Relaxed crystal structures

FeSbO4 (I41md), relaxed in r2SCAN:
{"group": "I4_1md", "cell": {"a": 6.547, "c": 6.182}, "sites": [["Fe", "4a", 0, 0, 0], ["Sb", "4a", 0, 0, 0.4821], ["O", "8b", 0, 0.1931, 0.732], ["O", "8b", 0, 0.1976, 0.2426]]}

FeCrO4 (I-4), relaxed in r2SCAN:
{"group": "I-4", "cell": {"a": 5.347, "c": 8.147}, "sites": [["Fe", "2a", 0, 0, 0], ["Cr", "2c", 0, 0.5, 0.25], ["O", "8g", 0.1014, 0.2667, 0.1299]]}

CoCrO4 (I-4), relaxed in r2SCAN:
{"group": "I-4", "cell": {"a": 5.428, "c": 8.037}, "sites": [["Co", "2a", 0, 0, 0], ["Cr", "2c", 0, 0.5, 0.25], ["O", "8g", 0.0909, 0.2685, 0.1322]]}

FeMoO4 (F-43m), relaxed in r2SCAN:
{"group": "F-43m", "cell": {"a": 8.478}, "sites": [["Fe", "4a", 0, 0, 0], ["Mo", "4c", 0.25, 0.25, 0.25], ["O", "16e", 0.1289, 0.1289, 0.1289]]}

FeAsO4 (I41md), relaxed in r2SCAN:
{"group": "I4_1md", "cell": {"a": 6.302, "c": 5.921}, "sites": [["Fe", "4a", 0, 0, 0], ["As", "4a", 0, 0, 0.48], ["O", "8b", 0, 0.1908, 0.7212], ["O", "8b", 0, 0.1936, 0.2619]]}
